Relaxed structures from a DFT study of Zn(acac) adsorbed on Ni(111)

They can include metastable forms and reference structures, such as a clean host or a free molecule. Learned potentials proposed many of the starting structures, and made any amorphous part.

A slab (C5H7Ni64O2Zn, net moment 38.8 μB), relaxed in rev-vdW-DF2 with the first 32 atoms held:
79
Lattice="9.8909 0 0 -4.9455 8.5658 0 0 0 25" pbc="T T F"
Ni 0 0 6
Ni 2.473 0 6
Ni 4.946 0 6
Ni 7.418 0 6
Ni -1.236 2.141 6
Ni 1.236 2.141 6
Ni 3.709 2.141 6
Ni 6.182 2.141 6
Ni -2.473 4.283 6
Ni 0 4.283 6
Ni 2.473 4.283 6
Ni 4.946 4.283 6
Ni -3.709 6.424 6
Ni -1.236 6.424 6
Ni 1.236 6.424 6
Ni 3.709 6.424 6
Ni 0 1.428 8.019
Ni 2.473 1.428 8.019
Ni 4.946 1.428 8.019
Ni 7.418 1.428 8.019
Ni -1.236 3.569 8.019
Ni 1.236 3.569 8.019
Ni 3.709 3.569 8.019
Ni 6.182 3.569 8.019
Ni -2.473 5.71 8.019
Ni 0 5.71 8.019
Ni 2.473 5.71 8.019
Ni 4.946 5.71 8.019
Ni -3.709 7.852 8.019
Ni -1.236 7.852 8.019
Ni 1.236 7.852 8.019
Ni 3.709 7.852 8.019
Ni 1.244 0.701 10.026
Ni 3.714 0.707 10.027
Ni 6.188 0.704 10.026
Ni 7.427 2.848 10.031
Ni 0.001 2.859 10.042
Ni 2.478 2.854 10.02
Ni 4.95 2.856 10.024
Ni 1.241 4.993 10.023
Ni 3.717 5.001 10.019
Ni 6.202 4.981 10.042
Ni -0.004 7.121 10.046
Ni 2.484 7.135 10.037
Ni 4.947 7.142 10.011
Ni 8.662 0.74 10.069
Ni -1.231 4.995 10.051
Ni -2.442 7.117 10.057
Ni 0.004 0.002 12.03
Ni 1.264 2.116 12.002
Ni 3.702 2.124 12.026
Ni 6.135 2.098 12.008
Ni 2.491 4.275 12.008
Ni 4.9 4.255 12.032
Ni 7.376 4.257 12.048
Ni 1.272 6.434 12.015
Ni 3.725 6.421 12.049
Ni -3.719 6.46 11.976
Ni -2.465 8.559 12.025
Ni -0.001 8.557 12.018
Ni 2.475 8.557 12.033
Ni 8.646 2.136 12.137
Ni 0.073 4.282 12.074
Ni -1.206 6.413 12.207
O -1.613 3.451 13.674
Zn 5.933 5.076 13.945
C -0.485 4.149 13.976
C -0.566 5.626 14.085
H 0.424 6.065 14.28
H 0.617 2.395 14.597
C -1.586 6.339 14.817
C 0.467 3.439 14.91
H 1.442 3.946 14.945
H -0.328 8.116 14.924
H -2.09 8.405 15.081
O -2.711 5.849 15.204
C -1.267 7.718 15.332
H 0.03 3.441 15.927
H -1.202 7.669 16.432

A slab (C5H7Ni64O2Zn, net moment 39.2 μB), relaxed in rev-vdW-DF2 with the first 32 atoms held:
79
Lattice="9.8909 0 0 -4.9455 8.5658 0 0 0 25" pbc="T T F"
Ni 0 0 6
Ni 2.473 0 6
Ni 4.946 0 6
Ni 7.418 0 6
Ni -1.236 2.141 6
Ni 1.236 2.141 6
Ni 3.709 2.141 6
Ni 6.182 2.141 6
Ni -2.473 4.283 6
Ni 0 4.283 6
Ni 2.473 4.283 6
Ni 4.946 4.283 6
Ni -3.709 6.424 6
Ni -1.236 6.424 6
Ni 1.236 6.424 6
Ni 3.709 6.424 6
Ni 0 1.428 8.019
Ni 2.473 1.428 8.019
Ni 4.946 1.428 8.019
Ni 7.418 1.428 8.019
Ni -1.236 3.569 8.019
Ni 1.236 3.569 8.019
Ni 3.709 3.569 8.019
Ni 6.182 3.569 8.019
Ni -2.473 5.71 8.019
Ni 0 5.71 8.019
Ni 2.473 5.71 8.019
Ni 4.946 5.71 8.019
Ni -3.709 7.852 8.019
Ni -1.236 7.852 8.019
Ni 1.236 7.852 8.019
Ni 3.709 7.852 8.019
Ni 1.238 0.709 10.035
Ni 3.714 0.711 10.033
Ni 6.192 0.71 10.031
Ni 8.658 0.713 10.033
Ni 4.951 2.849 10.017
Ni 0.003 2.853 10.028
Ni 2.478 2.856 10.035
Ni 1.238 4.994 10.033
Ni 3.708 5.001 10.018
Ni 6.195 4.989 10.04
Ni -2.465 7.136 10.018
Ni 0.008 7.131 10.031
Ni 2.482 7.133 10.041
Ni 4.941 7.137 10.018
Ni 7.421 2.871 10.065
Ni -1.249 4.986 10.065
Ni 2.482 0.005 12.03
Ni -1.224 2.127 12.022
Ni 1.244 2.137 12.028
Ni 3.709 2.131 12.03
Ni 6.175 2.122 12.018
Ni 0.018 4.279 12.022
Ni 2.475 4.281 12.042
Ni 4.913 4.25 11.976
Ni -1.223 6.439 12.018
Ni 1.243 6.423 12.034
Ni -3.697 6.468 11.978
Ni -4.943 8.565 12.042
Ni 0.007 8.562 12.033
Ni 2.477 8.56 12.034
Ni 3.718 6.419 12.068
Ni -2.465 4.278 12.206
Zn 5.122 5.604 13.982
O 7.005 4.521 14.184
H -1.17 2.527 14.694
H -0.296 4.062 14.693
C -1.036 3.467 15.259
C -2.334 4.207 15.308
O 4.964 5.689 15.893
H -0.64 3.243 16.256
C 6.98 4.54 16.547
C 5.776 5.227 16.777
H -2.358 4.226 17.431
C 5.34 5.474 18.198
H 4.358 5.004 18.36
H 5.205 6.555 18.351
H 6.054 5.086 18.933

A slab (C5H7Ni64O2Zn, net moment 38.7 μB), relaxed in rev-vdW-DF2 with the first 32 atoms held:
79
Lattice="9.8909 0 0 -4.9455 8.5658 0 0 0 25" pbc="T T F"
Ni 0 0 6
Ni 2.473 0 6
Ni 4.946 0 6
Ni 7.418 0 6
Ni -1.236 2.141 6
Ni 1.236 2.141 6
Ni 3.709 2.141 6
Ni 6.182 2.141 6
Ni -2.473 4.283 6
Ni 0 4.283 6
Ni 2.473 4.283 6
Ni 4.946 4.283 6
Ni -3.709 6.424 6
Ni -1.236 6.424 6
Ni 1.236 6.424 6
Ni 3.709 6.424 6
Ni 0 1.428 8.019
Ni 2.473 1.428 8.019
Ni 4.946 1.428 8.019
Ni 7.418 1.428 8.019
Ni -1.236 3.569 8.019
Ni 1.236 3.569 8.019
Ni 3.709 3.569 8.019
Ni 6.182 3.569 8.019
Ni -2.473 5.71 8.019
Ni 0 5.71 8.019
Ni 2.473 5.71 8.019
Ni 4.946 5.71 8.019
Ni -3.709 7.852 8.019
Ni -1.236 7.852 8.019
Ni 1.236 7.852 8.019
Ni 3.709 7.852 8.019
Ni 1.245 0.717 10.033
Ni 3.717 0.709 10.033
Ni 6.185 0.708 10.039
Ni 0.012 2.851 10.031
Ni 2.478 2.857 10.04
Ni 4.955 2.853 10.024
Ni -1.223 4.995 10.031
Ni 6.182 4.993 10.017
Ni -2.473 7.134 10.018
Ni 0.002 7.134 10.015
Ni 2.484 7.14 10.013
Ni 4.946 7.135 10.021
Ni 8.661 0.734 10.058
Ni 7.437 2.851 10.054
Ni 1.245 4.975 10.064
Ni 3.689 4.98 10.06
Ni 7.434 0.004 12.031
Ni 3.752 2.12 12.01
Ni 6.19 2.131 12.03
Ni 4.955 4.28 12.02
Ni 7.373 4.31 12.01
Ni 3.709 6.422 12.018
Ni 6.168 6.425 12.021
Ni -1.272 6.451 12.024
Ni 1.271 6.453 11.974
Ni -2.463 8.547 12.018
Ni 4.954 8.535 12.012
Ni -1.217 2.148 12.137
Ni 1.29 2.09 12.081
Ni -0.033 4.284 12.051
Ni 0.014 8.549 12.059
Ni 2.493 4.254 12.213
O -0.286 3.143 13.705
Zn -0.057 5.964 13.941
C 0.881 2.51 13.99
C 2.123 3.315 14.091
H 2.998 2.677 14.287
H -0.087 0.678 14.603
C 2.233 4.56 14.814
H 1.671 0.73 14.941
C 0.747 1.325 14.916
H 4.4 4.358 14.926
H 3.77 6.028 15.085
O 1.247 5.293 15.197
C 3.586 4.972 15.333
H 0.536 1.698 15.936
H 3.574 4.889 16.433

A slab (C5H7Ni64O2Zn, net moment 39 μB), relaxed in rev-vdW-DF2 with the first 32 atoms held:
79
Lattice="9.8909 0 0 -4.9455 8.5658 0 0 0 25" pbc="T T F"
Ni 0 0 6
Ni 2.473 0 6
Ni 4.946 0 6
Ni 7.418 0 6
Ni -1.236 2.141 6
Ni 1.236 2.141 6
Ni 3.709 2.141 6
Ni 6.182 2.141 6
Ni -2.473 4.283 6
Ni 0 4.283 6
Ni 2.473 4.283 6
Ni 4.946 4.283 6
Ni -3.709 6.424 6
Ni -1.236 6.424 6
Ni 1.236 6.424 6
Ni 3.709 6.424 6
Ni 0 1.428 8.019
Ni 2.473 1.428 8.019
Ni 4.946 1.428 8.019
Ni 7.418 1.428 8.019
Ni -1.236 3.569 8.019
Ni 1.236 3.569 8.019
Ni 3.709 3.569 8.019
Ni 6.182 3.569 8.019
Ni -2.473 5.71 8.019
Ni 0 5.71 8.019
Ni 2.473 5.71 8.019
Ni 4.946 5.71 8.019
Ni -3.709 7.852 8.019
Ni -1.236 7.852 8.019
Ni 1.236 7.852 8.019
Ni 3.709 7.852 8.019
Ni 1.247 0.709 10.023
Ni 3.709 0.708 10.035
Ni 6.184 0.706 10.027
Ni 8.657 0.712 10.016
Ni 0.01 2.85 10.035
Ni 2.479 2.854 10.032
Ni 4.944 2.853 10.028
Ni 7.422 2.852 10.029
Ni -1.231 4.998 10.035
Ni 1.241 4.994 10.027
Ni 6.186 4.993 10.017
Ni -2.466 7.141 10.023
Ni 0.008 7.136 10.031
Ni 3.714 5.014 10.064
Ni 2.494 7.125 10.064
Ni 4.932 7.125 10.052
Ni -0.005 0.025 11.983
Ni 4.95 0 12.029
Ni 7.417 0.01 12.009
Ni -1.237 2.147 12.024
Ni 1.244 2.138 12.043
Ni 3.716 2.138 12.029
Ni 6.186 2.139 12.024
Ni -2.463 4.272 12.025
Ni 0.003 4.279 12.032
Ni 2.469 4.272 12.019
Ni 4.958 4.27 12.01
Ni -3.684 6.399 11.984
Ni -1.23 6.424 12.041
Ni 1.228 6.418 12.02
Ni 2.49 0.005 12.069
Ni 3.709 6.419 12.292
Zn -3.709 7.846 13.998
C 3.616 6.373 14.464
H 2.67 5.83 14.576
H 1.367 7.784 14.831
H 3.689 3.724 14.851
C 4.776 5.605 14.891
C 3.537 7.763 14.89
O 5.936 6.095 15.027
O 4.545 8.518 15.025
H 7.092 0.818 15.111
H 5.468 3.582 15.089
C 4.574 4.177 15.32
C 2.202 8.306 15.319
H 4.432 4.169 16.415
H 2.111 8.162 16.41

A slab (C5H7Ni64O2Zn, net moment 38.8 μB), relaxed in rev-vdW-DF2 with the first 32 atoms held:
79
Lattice="9.8909 0 0 -4.9455 8.5658 0 0 0 25" pbc="T T F"
Ni 0 0 6
Ni 2.473 0 6
Ni 4.946 0 6
Ni 7.418 0 6
Ni -1.236 2.141 6
Ni 1.236 2.141 6
Ni 3.709 2.141 6
Ni 6.182 2.141 6
Ni -2.473 4.283 6
Ni 0 4.283 6
Ni 2.473 4.283 6
Ni 4.946 4.283 6
Ni -3.709 6.424 6
Ni -1.236 6.424 6
Ni 1.236 6.424 6
Ni 3.709 6.424 6
Ni 0 1.428 8.019
Ni 2.473 1.428 8.019
Ni 4.946 1.428 8.019
Ni 7.418 1.428 8.019
Ni -1.236 3.569 8.019
Ni 1.236 3.569 8.019
Ni 3.709 3.569 8.019
Ni 6.182 3.569 8.019
Ni -2.473 5.71 8.019
Ni 0 5.71 8.019
Ni 2.473 5.71 8.019
Ni 4.946 5.71 8.019
Ni -3.709 7.852 8.019
Ni -1.236 7.852 8.019
Ni 1.236 7.852 8.019
Ni 3.709 7.852 8.019
Ni 1.251 0.713 10.026
Ni 8.652 0.711 10.042
Ni 4.969 2.846 10.042
Ni 2.47 2.852 10.011
Ni 7.429 2.851 10.032
Ni -1.225 4.996 10.026
Ni 1.244 4.989 10.037
Ni 3.709 4.988 10.018
Ni 6.184 4.993 10.023
Ni -2.465 7.137 10.027
Ni 2.478 7.136 10.023
Ni 4.949 7.134 10.02
Ni 0.012 7.15 10.046
Ni 3.742 0.698 10.057
Ni 6.186 0.71 10.05
Ni -0.019 2.835 10.07
Ni 1.236 2.136 12.03
Ni 3.674 2.134 11.977
Ni 6.183 2.19 12.048
Ni -2.459 4.345 12.008
Ni 0.008 4.285 12.033
Ni 2.483 4.271 12.049
Ni 4.947 4.337 12.029
Ni -3.698 6.439 12.026
Ni -1.229 6.429 12.018
Ni 1.246 6.388 12.015
Ni 3.724 6.413 12.009
Ni -4.91 8.554 12.003
Ni -2.463 8.562 12.025
Ni -1.236 2.15 12.139
Ni 2.508 8.503 12.074
Ni 0.023 8.545 12.207
O 7.329 1.808 13.674
Zn 4.757 3.04 13.945
C 7.279 0.481 13.977
C 1.007 8.392 14.093
H 1.113 7.314 14.287
H 9.35 0.386 14.59
C 4.837 0.363 14.834
C 8.368 0.004 14.908
H 3.461 7.472 14.946
H -1.033 6.959 14.951
H -2.154 8.35 15.095
O 4.709 1.584 15.216
C -1.152 7.974 15.352
H 8.156 0.387 15.925
H -1.082 7.949 16.452
